Relaxed structures from a DFT study of the step SiH3CH3(g) → SiH2CH3* + H* (at the two atoms of one dimer (bare Ge and bare Ge)) on otherwise H-covered Si(001)-2×1

They can include metastable forms, forms that only their symmetry keeps from distorting, and reference structures, such as a clean host or a free molecule. Many lattices were held, and may come from another functional. Learned potentials proposed many of the starting structures, and made any amorphous part.

A slab (1 C, 2 Ge, 52 H and 111 Si atoms), relaxed in r2SCAN+rVV10 with the first 64 atoms held:
166
Lattice="15.3748 0 0 0 15.3748 0 0 0 23" pbc="T T F"
H 1.922 0.789 4.75
H 5.766 0.789 4.75
H 9.609 0.789 4.75
H 13.453 0.789 4.75
H 1.922 3.055 4.75
H 5.766 3.055 4.75
H 9.609 3.055 4.75
H 13.453 3.055 4.75
H 1.922 4.633 4.75
H 5.766 4.633 4.75
H 9.609 4.633 4.75
H 13.453 4.633 4.75
H 1.922 6.899 4.75
H 5.766 6.899 4.75
H 9.609 6.899 4.75
H 13.453 6.899 4.75
H 1.922 8.476 4.75
H 5.766 8.476 4.75
H 9.609 8.476 4.75
H 13.453 8.476 4.75
H 1.922 10.742 4.75
H 5.766 10.742 4.75
H 9.609 10.742 4.75
H 13.453 10.742 4.75
H 1.922 12.32 4.75
H 5.766 12.32 4.75
H 9.609 12.32 4.75
H 13.453 12.32 4.75
H 1.922 14.586 4.75
H 5.766 14.586 4.75
H 9.609 14.586 4.75
H 13.453 14.586 4.75
Si 1.922 1.922 5.718
Si 5.766 1.922 5.718
Si 9.609 1.922 5.718
Si 13.453 1.922 5.718
Si 1.922 5.766 5.718
Si 5.766 5.766 5.718
Si 9.609 5.766 5.718
Si 13.453 5.766 5.718
Si 1.922 9.609 5.718
Si 5.766 9.609 5.718
Si 9.609 9.609 5.718
Si 13.453 9.609 5.718
Si 1.922 13.453 5.718
Si 5.766 13.453 5.718
Si 9.609 13.453 5.718
Si 13.453 13.453 5.718
Si 0 1.922 7.077
Si 3.844 1.922 7.077
Si 7.687 1.922 7.077
Si 11.531 1.922 7.077
Si 0 5.766 7.077
Si 3.844 5.766 7.077
Si 7.687 5.766 7.077
Si 11.531 5.766 7.077
Si 0 9.609 7.077
Si 3.844 9.609 7.077
Si 7.687 9.609 7.077
Si 11.531 9.609 7.077
Si 0 13.453 7.077
Si 3.844 13.453 7.077
Si 7.687 13.453 7.077
Si 11.531 13.453 7.077
Si 3.876 0 8.433
Si 7.653 0 8.431
Si 11.565 0 8.432
Si 15.343 0 8.432
Si 3.875 3.843 8.433
Si 7.652 3.842 8.431
Si 11.563 3.843 8.433
Si 15.343 3.843 8.431
Si 3.877 7.687 8.435
Si 7.656 7.688 8.434
Si 11.562 7.688 8.435
Si 15.341 7.688 8.434
Si 3.877 11.531 8.433
Si 7.656 11.531 8.434
Si 11.563 11.531 8.433
Si 15.343 11.531 8.432
Si 1.922 0 9.707
Si 9.609 0.001 9.701
Si 1.921 3.844 9.707
Si 9.606 3.841 9.702
Si 1.921 7.687 9.707
Si 9.609 7.689 9.711
Si 1.922 11.531 9.706
Si 9.61 11.528 9.709
Si 5.764 0.001 9.873
Si 13.455 0.001 9.872
Si 5.764 3.842 9.873
Si 13.455 3.842 9.87
Si 5.768 7.687 9.877
Si 13.452 7.688 9.875
Si 5.766 11.532 9.873
Si 13.455 11.533 9.871
Si 1.922 1.922 11.021
Si 9.609 1.92 11.017
Si 1.919 5.766 11.022
Si 9.602 5.761 11.015
Si 1.923 9.609 11.021
Si 9.614 9.609 11.032
Si 1.922 13.453 11.02
Si 9.608 13.456 11.014
Si 5.765 1.921 11.274
Si 13.454 1.921 11.273
Si 5.765 5.762 11.276
Si 13.454 5.761 11.27
Si 5.768 9.612 11.276
Si 13.455 9.614 11.274
Si 5.765 13.454 11.273
Si 13.455 13.455 11.271
Si 0.109 1.922 12.513
Si 3.734 1.922 12.513
Si 7.798 1.917 12.51
Si 11.422 1.919 12.509
Si 7.796 5.742 12.513
Si 11.417 5.749 12.488
Si 0.106 5.765 12.516
Si 3.733 5.764 12.512
Si 0.111 9.61 12.514
Si 3.736 9.61 12.513
Si 7.798 9.631 12.517
Si 11.431 9.622 12.519
Si 0.109 13.454 12.513
Si 3.734 13.454 12.513
Si 7.797 13.46 12.508
Si 11.421 13.462 12.502
Si 0.718 0.001 13.731
Si 3.126 0 13.731
Si 8.407 0 13.729
Si 10.814 0.001 13.727
Si 0.717 3.844 13.733
Si 3.124 3.844 13.732
Si 8.41 3.83 13.732
Si 10.818 3.839 13.724
Si 0.721 7.687 13.731
Si 3.128 7.687 13.729
Si 0.719 11.532 13.731
Si 3.126 11.532 13.731
Si 8.408 11.548 13.731
Si 10.815 11.549 13.724
Ge 8.388 7.685 13.783
Ge 10.889 7.675 13.812
H 0.184 -0.001 15.125
H 3.66 0 15.125
H 7.872 -0.001 15.122
H 0.182 3.843 15.127
H 3.659 3.845 15.125
H 7.876 3.831 15.126
H 11.356 3.846 15.116
H 0.196 7.689 15.129
H 3.661 7.687 15.124
H 0.184 11.532 15.126
H 3.659 11.532 15.126
H 7.877 11.549 15.127
H 11.343 11.581 15.119
H 11.351 15.371 15.12
H 7.818 7.681 15.213
H 13.442 9.493 15.624
H 13.039 6.429 15.716
Si 12.01 7.488 15.909
C 12.82 9.091 16.429
H 12.072 9.844 16.684
H 11.056 7.01 16.944
H 13.458 8.93 17.301

A slab (1 C, 2 Ge, 52 H and 111 Si atoms), relaxed in rev-vdW-DF2 with the first 64 atoms held:
166
Lattice="15.3748 0 0 0 15.3748 0 0 0 23" pbc="T T F"
H 1.922 0.789 4.75
H 5.766 0.789 4.75
H 9.609 0.789 4.75
H 13.453 0.789 4.75
H 1.922 3.055 4.75
H 5.766 3.055 4.75
H 9.609 3.055 4.75
H 13.453 3.055 4.75
H 1.922 4.633 4.75
H 5.766 4.633 4.75
H 9.609 4.633 4.75
H 13.453 4.633 4.75
H 1.922 6.899 4.75
H 5.766 6.899 4.75
H 9.609 6.899 4.75
H 13.453 6.899 4.75
H 1.922 8.476 4.75
H 5.766 8.476 4.75
H 9.609 8.476 4.75
H 13.453 8.476 4.75
H 1.922 10.742 4.75
H 5.766 10.742 4.75
H 9.609 10.742 4.75
H 13.453 10.742 4.75
H 1.922 12.32 4.75
H 5.766 12.32 4.75
H 9.609 12.32 4.75
H 13.453 12.32 4.75
H 1.922 14.586 4.75
H 5.766 14.586 4.75
H 9.609 14.586 4.75
H 13.453 14.586 4.75
Si 1.922 1.922 5.718
Si 5.766 1.922 5.718
Si 9.609 1.922 5.718
Si 13.453 1.922 5.718
Si 1.922 5.766 5.718
Si 5.766 5.766 5.718
Si 9.609 5.766 5.718
Si 13.453 5.766 5.718
Si 1.922 9.609 5.718
Si 5.766 9.609 5.718
Si 9.609 9.609 5.718
Si 13.453 9.609 5.718
Si 1.922 13.453 5.718
Si 5.766 13.453 5.718
Si 9.609 13.453 5.718
Si 13.453 13.453 5.718
Si 0 1.922 7.077
Si 3.844 1.922 7.077
Si 7.687 1.922 7.077
Si 11.531 1.922 7.077
Si 0 5.766 7.077
Si 3.844 5.766 7.077
Si 7.687 5.766 7.077
Si 11.531 5.766 7.077
Si 0 9.609 7.077
Si 3.844 9.609 7.077
Si 7.687 9.609 7.077
Si 11.531 9.609 7.077
Si 0 13.453 7.077
Si 3.844 13.453 7.077
Si 7.687 13.453 7.077
Si 11.531 13.453 7.077
Si 3.875 0 8.444
Si 7.653 0.001 8.442
Si 11.564 0 8.442
Si 15.343 0 8.443
Si 3.875 3.843 8.444
Si 7.653 3.842 8.442
Si 11.562 3.844 8.444
Si 15.343 3.843 8.442
Si 3.877 7.687 8.446
Si 7.656 7.688 8.445
Si 11.561 7.688 8.446
Si 15.341 7.688 8.445
Si 3.876 11.531 8.444
Si 7.657 11.531 8.445
Si 11.563 11.531 8.445
Si 15.343 11.531 8.443
Si 1.922 0 9.729
Si 9.609 0.001 9.723
Si 1.921 3.844 9.728
Si 9.605 3.841 9.725
Si 1.921 7.687 9.729
Si 9.608 7.689 9.734
Si 1.922 11.531 9.728
Si 9.61 11.527 9.732
Si 5.764 0.001 9.891
Si 13.455 0.001 9.89
Si 5.764 3.842 9.891
Si 13.455 3.842 9.889
Si 5.768 7.687 9.896
Si 13.452 7.688 9.894
Si 5.766 11.532 9.891
Si 13.455 11.532 9.89
Si 9.6 5.761 11.05
Si 9.607 13.456 11.046
Si 1.922 1.922 11.054
Si 9.609 1.92 11.051
Si 1.919 5.765 11.055
Si 1.923 9.609 11.054
Si 9.613 9.608 11.066
Si 1.922 13.453 11.054
Si 5.765 1.921 11.302
Si 13.454 1.922 11.3
Si 5.765 5.762 11.302
Si 13.453 5.761 11.297
Si 5.768 9.613 11.302
Si 13.455 9.614 11.302
Si 5.764 13.455 11.3
Si 13.455 13.455 11.297
Si 11.426 1.919 12.55
Si 11.419 5.75 12.529
Si 7.794 13.462 12.548
Si 11.424 13.464 12.541
Si 0.106 1.922 12.554
Si 3.737 1.922 12.554
Si 7.795 1.916 12.551
Si 7.791 5.74 12.555
Si 0.103 5.765 12.556
Si 3.737 5.763 12.552
Si 0.108 9.609 12.555
Si 3.74 9.611 12.553
Si 7.793 9.633 12.559
Si 11.434 9.624 12.56
Si 0.106 13.454 12.554
Si 3.737 13.453 12.554
Si 0.713 0 13.784
Si 3.13 0 13.784
Si 8.403 0.001 13.782
Si 10.819 0.001 13.78
Si 0.712 3.844 13.787
Si 3.129 3.844 13.785
Si 8.406 3.828 13.785
Si 10.823 3.839 13.776
Si 0.72 7.686 13.783
Si 3.136 7.687 13.781
Ge 8.377 7.686 13.844
Si 0.714 11.532 13.784
Si 3.131 11.531 13.785
Si 8.402 11.551 13.783
Si 10.817 11.552 13.774
Ge 10.895 7.677 13.872
H 0.167 -0.001 15.187
H 3.675 0 15.187
H 7.855 -0.001 15.185
H 0.165 3.843 15.19
H 3.676 3.845 15.188
H 7.861 3.828 15.189
H 11.372 3.846 15.178
H 0.188 7.686 15.191
H 3.679 7.687 15.185
H 0.167 11.53 15.188
H 3.676 11.532 15.188
H 7.86 11.552 15.188
H 11.354 11.585 15.18
H 11.368 15.371 15.182
H 7.793 7.682 15.285
H 13.493 9.492 15.68
H 13.067 6.417 15.779
Si 12.033 7.487 15.976
C 12.854 9.101 16.489
H 12.102 9.868 16.73
H 11.073 7.013 17.024
H 13.487 8.943 17.378

A slab (1 C, 2 Ge, 52 H and 111 Si atoms), relaxed in PBEsol with the first 64 atoms held:
166
Lattice="15.3748 0 0 0 15.3748 0 0 0 23" pbc="T T F"
H 1.922 0.789 4.75
H 5.766 0.789 4.75
H 9.609 0.789 4.75
H 13.453 0.789 4.75
H 1.922 3.055 4.75
H 5.766 3.055 4.75
H 9.609 3.055 4.75
H 13.453 3.055 4.75
H 1.922 4.633 4.75
H 5.766 4.633 4.75
H 9.609 4.633 4.75
H 13.453 4.633 4.75
H 1.922 6.899 4.75
H 5.766 6.899 4.75
H 9.609 6.899 4.75
H 13.453 6.899 4.75
H 1.922 8.476 4.75
H 5.766 8.476 4.75
H 9.609 8.476 4.75
H 13.453 8.476 4.75
H 1.922 10.742 4.75
H 5.766 10.742 4.75
H 9.609 10.742 4.75
H 13.453 10.742 4.75
H 1.922 12.32 4.75
H 5.766 12.32 4.75
H 9.609 12.32 4.75
H 13.453 12.32 4.75
H 1.922 14.586 4.75
H 5.766 14.586 4.75
H 9.609 14.586 4.75
H 13.453 14.586 4.75
Si 1.922 1.922 5.718
Si 5.766 1.922 5.718
Si 9.609 1.922 5.718
Si 13.453 1.922 5.718
Si 1.922 5.766 5.718
Si 5.766 5.766 5.718
Si 9.609 5.766 5.718
Si 13.453 5.766 5.718
Si 1.922 9.609 5.718
Si 5.766 9.609 5.718
Si 9.609 9.609 5.718
Si 13.453 9.609 5.718
Si 1.922 13.453 5.718
Si 5.766 13.453 5.718
Si 9.609 13.453 5.718
Si 13.453 13.453 5.718
Si 0 1.922 7.077
Si 3.844 1.922 7.077
Si 7.687 1.922 7.077
Si 11.531 1.922 7.077
Si 0 5.766 7.077
Si 3.844 5.766 7.077
Si 7.687 5.766 7.077
Si 11.531 5.766 7.077
Si 0 9.609 7.077
Si 3.844 9.609 7.077
Si 7.687 9.609 7.077
Si 11.531 9.609 7.077
Si 0 13.453 7.077
Si 3.844 13.453 7.077
Si 7.687 13.453 7.077
Si 11.531 13.453 7.077
Si 3.879 0 8.432
Si 7.652 0 8.431
Si 11.567 0 8.43
Si 15.343 0 8.431
Si 3.879 3.843 8.432
Si 7.652 3.843 8.432
Si 11.564 3.843 8.432
Si 15.342 3.843 8.431
Si 3.881 7.687 8.434
Si 7.654 7.688 8.434
Si 11.564 7.688 8.434
Si 15.339 7.688 8.433
Si 3.88 11.531 8.432
Si 7.656 11.531 8.434
Si 11.565 11.531 8.432
Si 15.342 11.531 8.431
Si 1.923 0 9.704
Si 9.609 0.001 9.698
Si 1.923 3.844 9.703
Si 9.607 3.843 9.704
Si 1.922 7.687 9.703
Si 9.609 7.688 9.71
Si 1.923 11.532 9.703
Si 9.611 11.527 9.709
Si 5.765 0.002 9.873
Si 13.456 0.001 9.869
Si 5.766 3.843 9.874
Si 13.455 3.842 9.869
Si 5.768 7.687 9.878
Si 13.452 7.688 9.875
Si 5.767 11.531 9.874
Si 13.455 11.533 9.87
Si 1.923 1.922 11.019
Si 9.61 1.92 11.017
Si 1.922 5.766 11.02
Si 9.606 5.764 11.021
Si 1.925 9.609 11.018
Si 9.615 9.607 11.033
Si 1.922 13.453 11.02
Si 9.608 13.456 11.014
Si 5.767 1.922 11.274
Si 13.456 1.921 11.268
Si 5.768 5.764 11.276
Si 13.452 5.762 11.268
Si 5.769 9.611 11.276
Si 13.454 9.614 11.27
Si 5.765 13.455 11.27
Si 13.456 13.455 11.267
Si 0.109 1.922 12.507
Si 3.736 1.923 12.51
Si 7.798 1.917 12.508
Si 11.426 1.919 12.504
Si 7.798 5.746 12.514
Si 0.106 5.764 12.507
Si 3.735 5.765 12.51
Si 11.422 5.755 12.497
Si 0.11 9.61 12.505
Si 3.737 9.61 12.51
Si 7.798 9.629 12.516
Si 11.432 9.62 12.519
Si 0.108 13.454 12.509
Si 3.736 13.454 12.51
Si 7.796 13.462 12.505
Si 11.424 13.464 12.499
Si 0.722 0.001 13.723
Si 3.122 0.001 13.724
Si 8.413 0.001 13.723
Si 10.812 0.002 13.72
Si 0.72 3.844 13.723
Si 3.12 3.844 13.724
Si 8.417 3.83 13.726
Si 10.817 3.838 13.717
Si 0.722 7.687 13.718
Si 3.122 7.688 13.723
Si 0.722 11.531 13.721
Si 3.122 11.532 13.724
Si 8.412 11.549 13.723
Si 10.811 11.55 13.715
Ge 8.395 7.687 13.782
Ge 10.89 7.681 13.824
H 0.189 0.001 15.131
H 3.653 0.001 15.133
H 7.88 -0.001 15.132
H 11.348 -0.001 15.128
H 0.187 3.843 15.132
H 3.652 3.844 15.133
H 7.885 3.829 15.135
H 11.352 3.84 15.126
H 0.186 7.688 15.127
H 3.651 7.689 15.134
H 0.187 11.527 15.13
H 3.652 11.532 15.134
H 7.884 11.551 15.134
H 11.338 11.573 15.127
H 7.826 7.684 15.221
H 13.493 9.406 15.824
H 12.908 6.397 15.88
Si 11.897 7.503 15.985
C 12.726 9.085 16.549
H 11.998 9.904 16.661
H 10.843 7.069 16.962
H 13.221 8.923 17.522
